Relaxed structures from a DFT study of N on O's site next to interstitial F in SiO2 (P3221)

They can include metastable forms, forms that only their symmetry keeps from distorting, and reference structures, such as a clean host or a free molecule. Many lattices were held, and may come from another functional. Learned potentials proposed many of the starting structures, and made any amorphous part.

A supercell with the defect (1 F, 1 N, 47 O and 24 Si atoms, charge -1, net moment 1 μB), relaxed in r2SCAN:
73
Lattice="0 -8.5203 -5.416 0 8.5203 -5.416 9.8384 0 -5.416" pbc="T T T"
O 8.108 0.651 -13.741
O 6.241 -1.141 -13.361
O 8.771 3.162 -13.288
Si 9.626 -4.237 -12.68
Si 9.764 4.302 -12.694
Si 7.111 0.007 -12.648
O 6.115 1.145 -12.079
O 8.827 -3.032 -11.967
O 8.817 5.436 -12.029
O 3.338 -0.66 -11.513
O 5.674 3.659 -11.468
O 7.946 -0.609 -11.425
Si 6.136 2.233 -10.885
Si 3.817 -2.023 -10.821
Si 8.703 -1.903 -10.801
Si 8.766 6.517 -10.833
O 7.625 2.37 -10.3
O 2.663 2.478 -10.26
O 7.656 -6.025 -10.168
O 5.277 -1.768 -10.183
O 7.728 -2.533 -9.654
O 5.142 1.758 -9.707
O 2.828 -2.488 -9.625
O 0.267 1.677 -9.617
O 7.788 6.006 -9.641
Si 3.676 2.024 -9.083
Si 8.615 2.089 -9.057
Si 6.285 6.254 -9.101
Si 8.66 -6.511 -8.993
Si 1.361 -2.266 -8.987
Si 6.278 -2.267 -9.019
O 5.704 4.892 -8.452
O 5.716 -3.634 -8.371
O 3.178 0.661 -8.39
O 0.849 -3.649 -8.34
O 8.173 0.747 -8.28
O 8.551 3.374 -8.081
O 6.368 -1.131 -7.875
O 3.792 3.169 -7.949
O 3.794 -5.346 -7.846
O 1.393 -1.138 -7.832
Si 4.779 4.258 -7.284
Si 4.749 -4.214 -7.21
Si 2.307 0.018 -7.184
Si 7.264 0.007 -7.172
O 3.859 -3.05 -6.559
O 1.317 -7.639 -6.487
O 6.257 1.063 -6.492
O 1.359 1.15 -6.535
O 3.875 5.348 -6.531
O 0.502 -5.245 -6.254
O 5.729 3.586 -6.156
O 3.327 -0.557 -6.073
O 0.8 3.668 -6.069
O 8.22 -0.611 -6.027
Si 1.206 -6.423 -5.45
Si 3.881 -1.919 -5.392
Si 6.199 2.246 -5.398
Si 1.283 2.292 -5.395
F 1.485 -3.206 -5.322
O 5.439 -1.746 -4.96
O 2.742 2.53 -4.754
O 0.381 6.742 -4.761
N 0.341 -1.384 -4.738
O 5.185 1.817 -4.218
O 0.266 1.865 -4.215
O 3.12 -2.216 -4.006
Si 1.452 -2.348 -3.822
Si 3.719 2.029 -3.57
O 0.889 -3.688 -3.016
O 3.182 0.66 -2.934
O 1.429 -1.318 -2.449
Si 2.303 -0.147 -1.828

A supercell with the defect (1 F, 1 N, 47 O and 24 Si atoms, charge -1, net moment 1 μB), relaxed in HSE06:
73
Lattice="0 -8.5203 -5.416 0 8.5203 -5.416 9.8384 0 -5.416" pbc="T T T"
O 8.123 0.665 -13.729
O 6.255 -1.125 -13.377
O 8.775 3.175 -13.299
Si 9.638 -4.238 -12.686
Si 7.125 0.008 -12.65
Si 9.766 4.301 -12.686
O 6.13 1.137 -12.072
O 8.834 -3.05 -11.958
O 8.819 5.427 -12.017
O 3.344 -0.675 -11.532
O 5.68 3.647 -11.479
O 7.954 -0.627 -11.439
Si 6.136 2.227 -10.886
Si 3.815 -2.028 -10.824
Si 8.696 -1.919 -10.803
Si 8.761 6.514 -10.834
O 7.615 2.369 -10.288
O 2.656 2.476 -10.251
O 7.639 -6.023 -10.155
O 5.264 -1.767 -10.175
O 7.711 -2.538 -9.665
O 5.132 1.757 -9.721
O 2.814 -2.483 -9.64
O 0.254 1.692 -9.632
O 7.778 6.007 -9.65
Si 3.677 2.029 -9.085
Si 8.614 2.091 -9.057
Si 6.283 6.262 -9.103
Si 8.657 -6.5 -8.994
Si 1.357 -2.256 -8.993
Si 6.271 -2.26 -9.019
O 5.71 -3.617 -8.358
O 3.187 0.674 -8.38
O 5.708 4.909 -8.441
O 0.852 -3.633 -8.337
O 8.174 0.761 -8.267
O 8.567 3.38 -8.093
O 3.804 3.179 -7.963
O 3.798 -5.338 -7.853
O 6.375 -1.118 -7.889
O 1.401 -1.124 -7.848
Si 4.787 4.258 -7.285
Si 4.751 -4.215 -7.206
Si 2.317 0.019 -7.187
Si 7.267 0.008 -7.172
O 1.33 -7.65 -6.472
O 3.858 -3.067 -6.54
O 1.372 1.141 -6.527
O 6.264 1.053 -6.48
O 3.885 5.334 -6.519
O 0.525 -5.255 -6.282
O 5.735 3.572 -6.171
O 3.331 -0.572 -6.087
O 0.79 3.65 -6.068
O 8.22 -0.622 -6.037
Si 1.208 -6.425 -5.454
Si 3.876 -1.924 -5.389
Si 6.194 2.241 -5.398
Si 1.278 2.281 -5.392
F 1.477 -3.229 -5.286
O 5.429 -1.748 -4.954
O 0.367 6.746 -4.755
N 0.328 -1.398 -4.734
O 2.726 2.532 -4.741
O 0.254 1.849 -4.226
O 5.168 1.822 -4.23
O 3.11 -2.202 -4.008
Si 1.448 -2.347 -3.815
Si 3.713 2.036 -3.569
O 0.901 -3.674 -2.984
O 3.183 0.673 -2.925
O 1.424 -1.3 -2.462
Si 2.307 -0.146 -1.832

A supercell with the defect (1 F, 1 N, 47 O and 24 Si atoms, charge -1, net moment 1 μB), relaxed in PBEsol:
73
Lattice="0 -8.5203 -5.416 0 8.5203 -5.416 9.8384 0 -5.416" pbc="T T T"
O 8.109 0.62 -13.756
O 6.224 -1.159 -13.341
O 8.763 3.14 -13.271
Si 9.62 -4.229 -12.665
Si 9.762 4.304 -12.712
Si 7.102 0.004 -12.644
O 6.103 1.162 -12.097
O 8.803 5.447 -12.057
O 8.806 -3.004 -11.986
O 3.329 -0.634 -11.488
O 7.934 -0.584 -11.396
O 5.671 3.679 -11.447
Si 6.143 2.239 -10.883
Si 3.816 -2.016 -10.818
Si 8.713 -1.886 -10.793
Si 8.764 6.518 -10.84
O 7.647 2.389 -10.315
O 2.686 2.479 -10.265
O 7.681 -6.025 -10.182
O 5.292 -1.761 -10.199
O 5.168 1.742 -9.687
O 2.841 -2.498 -9.607
O 7.748 -2.545 -9.639
O 0.292 1.646 -9.597
O 7.793 5.991 -9.638
Si 3.688 2.006 -9.074
Si 8.623 2.086 -9.056
Si 6.28 6.244 -9.101
Si 8.67 -6.53 -8.992
Si 1.359 -2.275 -8.985
Si 6.282 -2.277 -9.021
O 5.705 4.865 -8.464
O 5.715 -3.659 -8.39
O 3.185 0.628 -8.398
O 0.849 -3.674 -8.347
O 8.179 0.721 -8.305
O 8.541 3.355 -8.047
O 6.35 -1.145 -7.86
O 3.783 3.147 -7.923
O 3.78 -5.366 -7.829
O 1.366 -1.146 -7.821
Si 4.773 4.257 -7.277
Si 4.744 -4.219 -7.211
Si 2.294 0.013 -7.179
Si 7.258 0.006 -7.179
O 3.843 -3.042 -6.58
O 1.342 1.168 -6.557
O 1.3 -7.609 -6.523
O 6.245 1.082 -6.519
O 3.853 5.362 -6.548
O 0.496 -5.205 -6.193
O 5.727 3.613 -6.127
O 0.817 3.702 -6.073
O 8.218 -0.593 -6.014
O 3.31 -0.546 -6.047
Si 1.214 -6.418 -5.441
F 1.489 -3.119 -5.388
Si 3.866 -1.927 -5.385
Si 1.293 2.309 -5.404
Si 6.208 2.251 -5.397
O 5.437 -1.744 -4.966
O 2.769 2.54 -4.775
O 0.392 6.742 -4.776
N 0.35 -1.346 -4.735
O 5.208 1.799 -4.202
O 0.288 1.876 -4.205
O 3.125 -2.239 -3.978
Si 1.444 -2.331 -3.822
Si 3.727 2.017 -3.574
O 0.872 -3.708 -3.071
O 3.182 0.632 -2.959
O 1.413 -1.339 -2.42
Si 2.296 -0.146 -1.827

A supercell with the defect (1 F, 1 N, 47 O and 24 Si atoms, charge -1, net moment 1 μB), relaxed in RPBE:
73
Lattice="0 -8.5203 -5.416 0 8.5203 -5.416 9.8384 0 -5.416" pbc="T T T"
O 8.111 0.593 -13.77
O 6.209 -1.175 -13.314
O 8.747 3.125 -13.254
Si 9.603 -4.234 -12.667
Si 9.747 4.302 -12.707
Si 7.098 0.002 -12.641
O 6.094 1.172 -12.111
O 8.778 5.453 -12.064
O 8.788 -2.996 -11.998
O 3.33 -0.619 -11.48
O 7.937 -0.563 -11.38
O 5.677 3.696 -11.435
Si 6.154 2.246 -10.886
Si 3.815 -2.013 -10.817
Si 8.714 -1.881 -10.791
Si 8.76 6.524 -10.839
O 7.672 2.392 -10.339
O 2.701 2.487 -10.282
O 7.698 -6.024 -10.192
O 5.303 -1.761 -10.212
O 5.189 1.738 -9.677
O 7.762 -2.553 -9.626
O 2.85 -2.501 -9.591
O 0.312 1.636 -9.577
O 7.802 5.987 -9.623
Si 3.696 2 -9.08
Si 8.63 2.077 -9.062
Si 6.281 6.241 -9.093
Si 8.676 -6.542 -8.989
Si 1.356 -2.278 -8.982
Si 6.284 -2.285 -9.022
O 5.698 4.85 -8.474
O 0.844 -3.687 -8.353
O 5.722 -3.684 -8.406
O 3.187 0.609 -8.421
O 8.18 0.698 -8.327
O 8.515 3.346 -8.046
O 6.331 -1.153 -7.853
O 3.772 3.132 -7.909
O 3.766 -5.368 -7.815
O 1.348 -1.146 -7.811
Si 4.764 4.255 -7.273
Si 4.745 -4.216 -7.212
Si 2.291 0.02 -7.185
Si 7.249 0.007 -7.184
O 3.856 -3.018 -6.595
O 1.336 1.187 -6.571
O 3.83 5.362 -6.553
O 1.284 -7.605 -6.533
O 6.234 1.1 -6.54
O 0.468 -5.211 -6.184
O 5.732 3.636 -6.11
O 0.811 3.724 -6.053
O 8.213 -0.577 -6.006
O 3.314 -0.52 -6.041
Si 1.215 -6.417 -5.44
F 1.503 -3.138 -5.392
Si 3.876 -1.909 -5.386
Si 1.301 2.321 -5.402
Si 6.214 2.259 -5.397
O 5.451 -1.719 -4.962
O 2.788 2.558 -4.789
O 0.4 6.748 -4.787
N 0.357 -1.335 -4.735
O 5.223 1.793 -4.192
O 0.311 1.872 -4.187
O 3.135 -2.238 -3.976
Si 1.446 -2.342 -3.824
Si 3.731 2.019 -3.574
O 0.865 -3.726 -3.074
O 3.178 0.625 -2.973
O 1.404 -1.349 -2.409
Si 2.29 -0.146 -1.829
